Relaxed structures: P-62m SrAs(10-10) on Fd-3m Ge(100)

2 cells of SrAs(10-10) on 6 of Ge(100), with [1-210] along [011]; the film is strained by −3.2% and −3.9% in the plane and +2.6% along its normal. The learned potential PET-MAD placed the film on the substrate, for up to three pairs of terminations. DFT then relaxed up to 6 Å on each side of the interface, with the rest of the substrate held and the rest of the film rigid, and the same atoms of each slab alone.

The interface (48 As, 96 Ge, 12 H and 48 Sr atoms), relaxed in r2SCAN+rVV10:
204
Lattice="8.0016 0 0 0 12.0024 0 0 0 64.8" pbc="T T F"
H 1.194 2.016 6.756
H 2.812 2.007 6.762
H 5.195 2.016 6.756
H 6.813 2.007 6.762
H 1.194 6.016 6.756
H 2.812 6.008 6.762
H 5.195 6.016 6.756
H 6.813 6.008 6.762
H 1.194 10.017 6.756
H 2.812 10.009 6.762
H 5.195 10.017 6.756
H 6.813 10.009 6.762
Ge 0.005 2.009 7.701
Ge 4.006 2.009 7.701
Ge 0.005 6.01 7.701
Ge 4.006 6.01 7.701
Ge 0.005 10.011 7.701
Ge 4.006 10.011 7.701
Ge 0.003 0.008 9.078
Ge 4.004 0.008 9.078
Ge 0.003 4.009 9.078
Ge 4.004 4.009 9.078
Ge 0.003 8.01 9.078
Ge 4.004 8.01 9.078
Ge 2.004 0.005 10.487
Ge 6.004 0.005 10.487
Ge 2.004 4.005 10.487
Ge 6.004 4.005 10.487
Ge 2.004 8.006 10.487
Ge 6.004 8.006 10.487
Ge 2.001 2.004 11.908
Ge 6.002 2.004 11.908
Ge 2.001 6.005 11.908
Ge 6.002 6.005 11.908
Ge 2.001 10.006 11.908
Ge 6.002 10.006 11.908
Ge 0 2 13.325
Ge 4.001 2 13.325
Ge 0 6.001 13.325
Ge 4.001 6.001 13.325
Ge 0 10.002 13.325
Ge 4.001 10.002 13.325
Ge 0 0 14.739
Ge 4.001 0 14.739
Ge 0 4.001 14.739
Ge 4.001 4.001 14.739
Ge 0 8.002 14.739
Ge 4.001 8.002 14.739
Ge 2 0 16.154
Ge 6.001 0 16.154
Ge 2 4.001 16.154
Ge 6.001 4.001 16.154
Ge 2 8.002 16.154
Ge 6.001 8.002 16.154
Ge 2 2 17.569
Ge 6.001 2 17.569
Ge 2 6.001 17.569
Ge 6.001 6.001 17.569
Ge 2 10.002 17.569
Ge 6.001 10.002 17.569
Ge 0 2 18.983
Ge 4.001 2 18.983
Ge 0 6.001 18.983
Ge 4.001 6.001 18.983
Ge 0 10.002 18.983
Ge 4.001 10.002 18.983
Ge 0 0 20.398
Ge 4.001 0 20.398
Ge 0 4.001 20.398
Ge 4.001 4.001 20.398
Ge 0 8.002 20.398
Ge 4.001 8.002 20.398
Ge 2 0 21.812
Ge 6.001 0 21.812
Ge 2 4.001 21.812
Ge 6.001 4.001 21.812
Ge 2 8.002 21.812
Ge 6.001 8.002 21.812
Ge 2 2 23.227
Ge 6.001 2 23.227
Ge 2 6.001 23.227
Ge 6.001 6.001 23.227
Ge 2 10.002 23.227
Ge 6.001 10.002 23.227
Ge 0.014 2.028 24.608
Ge 0.001 5.931 24.647
Ge 4.009 9.913 24.631
Ge 7.992 10.062 24.627
Ge 3.992 2.002 24.707
Ge 3.993 6.038 24.665
Ge 7.976 8.002 25.902
Ge 7.988 0.088 26.045
Ge 4.013 11.886 26.014
Ge 0.018 3.928 26.136
Ge 3.988 4.078 26.115
Ge 4.034 7.99 26.183
Ge 1.877 8.021 27.404
Ge 2.01 11.949 27.435
Ge 5.982 0.038 27.472
Ge 5.997 4.009 27.547
Ge 6.148 8.003 27.511
Ge 2.015 4.009 27.648
Ge 1.172 9.983 28.721
Ge 2.75 1.869 28.765
Ge 1.233 6.121 28.825
Ge 5.292 1.997 28.919
Ge 6.681 5.999 28.95
Ge 6.604 10.069 28.856
Sr 4.462 5.14 30.94
Sr 4.613 11.437 30.877
As 2.005 1.28 31.046
As 2.041 9.514 31.008
As 1.977 6.958 31.085
Sr 7.163 8.206 31.217
Sr 7.239 2.477 31.255
As 1.907 3.686 31.57
As 6.006 0.56 33.509
Sr 3.406 8.324 33.534
As 5.946 10.073 33.521
Sr 0.813 11.337 33.457
As 5.935 4.104 33.58
As 5.881 6.577 33.557
Sr 3.488 2.322 33.661
Sr 0.735 5.355 33.684
Sr 7.165 2.326 35.859
Sr 7.165 8.327 35.859
As 1.975 1.069 36.008
As 1.94 3.602 36.011
As 1.975 7.07 36.008
As 1.94 9.603 36.011
Sr 4.569 5.33 36.145
Sr 4.569 11.331 36.145
Sr 0.567 5.328 38.319
Sr 0.567 11.329 38.319
As 5.975 1.07 38.454
As 5.94 3.602 38.451
As 5.975 7.071 38.454
As 5.94 9.604 38.451
Sr 3.164 2.327 38.601
Sr 3.164 8.329 38.601
As 1.928 0.568 40.903
Sr 7.402 2.344 40.903
As 1.949 4.098 40.903
Sr 4.806 5.339 40.904
As 1.928 6.569 40.903
Sr 7.402 8.345 40.903
As 1.949 10.1 40.903
Sr 4.806 11.34 40.904
Sr 3.164 2.326 43.203
Sr 3.164 8.327 43.203
As 5.976 1.069 43.352
As 5.941 3.602 43.356
As 5.976 7.07 43.352
As 5.941 9.603 43.356
Sr 0.568 5.33 43.489
Sr 0.568 11.331 43.489
Sr 4.568 5.328 45.664
Sr 4.568 11.329 45.664
As 1.974 1.07 45.798
As 1.939 3.602 45.796
As 1.974 7.071 45.798
As 1.939 9.604 45.796
Sr 7.165 2.327 45.946
Sr 7.165 8.329 45.946
As 5.929 0.568 48.247
Sr 3.401 2.344 48.247
As 5.949 4.098 48.247
Sr 0.805 5.339 48.249
As 5.929 6.569 48.247
Sr 3.401 8.345 48.247
As 5.949 10.1 48.247
Sr 0.805 11.34 48.249
Sr 7.165 2.326 50.547
Sr 7.165 8.327 50.547
As 1.975 1.069 50.696
As 1.94 3.602 50.7
As 1.975 7.07 50.696
As 1.94 9.603 50.7
Sr 4.569 5.33 50.833
Sr 4.569 11.331 50.833
Sr 0.567 5.328 53.008
Sr 0.567 11.329 53.008
As 5.975 1.07 53.142
As 5.94 3.602 53.14
As 5.975 7.071 53.142
As 5.94 9.604 53.14
Sr 3.164 2.327 53.29
Sr 3.164 8.329 53.29
Sr 7.412 2.337 55.537
Sr 7.412 8.338 55.537
Sr 4.831 5.336 55.586
Sr 4.831 11.337 55.586
As 1.957 0.576 55.662
As 1.953 4.093 55.657
As 1.957 6.577 55.662
As 1.953 10.094 55.657
Sr 3.325 2.338 57.834
Sr 3.325 8.339 57.834
As 5.981 1.093 57.963
As 5.979 3.577 57.972
As 5.981 7.095 57.963
As 5.979 9.579 57.972
Sr 0.33 5.336 58.069
Sr 0.33 11.337 58.069

The strained slab of P-62m SrAs(10-10) alone (48 As and 48 Sr atoms), relaxed in r2SCAN+rVV10:
96
Lattice="8.0016 0 0 0 12.0024 0 0 0 40.32" pbc="T T F"
As 1.985 1.062 6.724
As 1.985 3.58 6.716
Sr 4.335 5.322 6.68
As 1.985 7.063 6.725
As 1.986 9.582 6.716
Sr 4.336 11.324 6.68
Sr 7.358 2.321 6.94
Sr 7.358 8.323 6.94
As 5.963 0.563 9.089
As 5.963 4.077 9.092
Sr 0.852 5.321 9.128
As 5.963 6.564 9.089
As 5.963 10.078 9.092
Sr 0.853 11.322 9.128
Sr 3.397 2.324 9.16
Sr 3.397 8.325 9.16
Sr 7.174 2.312 11.444
Sr 7.174 8.313 11.444
As 1.984 1.055 11.592
As 1.95 3.588 11.596
As 1.984 7.056 11.592
As 1.95 9.589 11.596
Sr 4.578 5.316 11.73
Sr 4.578 11.317 11.73
Sr 0.576 5.315 13.904
Sr 0.576 11.316 13.904
As 5.984 1.056 14.039
As 5.949 3.589 14.036
As 5.984 7.057 14.039
As 5.949 9.59 14.036
Sr 3.173 2.314 14.186
Sr 3.173 8.315 14.186
As 1.937 0.554 16.487
Sr 7.411 2.331 16.488
As 1.958 4.085 16.488
Sr 4.815 5.326 16.489
As 1.937 6.556 16.487
Sr 7.411 8.332 16.488
As 1.958 10.086 16.488
Sr 4.815 11.327 16.489
Sr 3.174 2.312 18.788
Sr 3.174 8.313 18.788
As 5.985 1.055 18.937
As 5.95 3.588 18.941
As 5.985 7.056 18.937
As 5.95 9.589 18.941
Sr 0.577 5.316 19.074
Sr 0.577 11.317 19.074
Sr 4.577 5.315 21.249
Sr 4.577 11.316 21.249
As 1.984 1.056 21.383
As 1.948 3.589 21.381
As 1.984 7.057 21.383
As 1.948 9.59 21.381
Sr 7.174 2.314 21.53
Sr 7.174 8.315 21.53
As 5.938 0.554 23.832
Sr 3.41 2.331 23.832
As 5.959 4.085 23.832
Sr 0.814 5.326 23.834
As 5.938 6.556 23.832
Sr 3.41 8.332 23.832
As 5.959 10.086 23.832
Sr 0.814 11.327 23.834
Sr 7.174 2.312 26.132
Sr 7.174 8.313 26.132
As 1.984 1.055 26.281
As 1.95 3.588 26.285
As 1.984 7.056 26.281
As 1.95 9.589 26.285
Sr 4.578 5.316 26.418
Sr 4.578 11.317 26.418
Sr 0.576 5.315 28.593
Sr 0.576 11.316 28.593
As 5.984 1.056 28.727
As 5.949 3.589 28.725
As 5.984 7.057 28.727
As 5.949 9.59 28.725
Sr 3.173 2.314 28.875
Sr 3.173 8.315 28.875
Sr 7.422 2.324 31.121
Sr 7.422 8.325 31.121
As 1.966 0.562 31.247
As 1.962 4.079 31.241
Sr 4.84 5.322 31.171
As 1.966 6.563 31.247
As 1.962 10.08 31.241
Sr 4.84 11.323 31.171
Sr 3.335 2.324 33.419
Sr 3.335 8.325 33.419
As 5.99 1.08 33.548
As 5.99 7.081 33.548
As 5.988 3.564 33.557
As 5.988 9.565 33.557
Sr 0.339 5.322 33.654
Sr 0.339 11.323 33.654
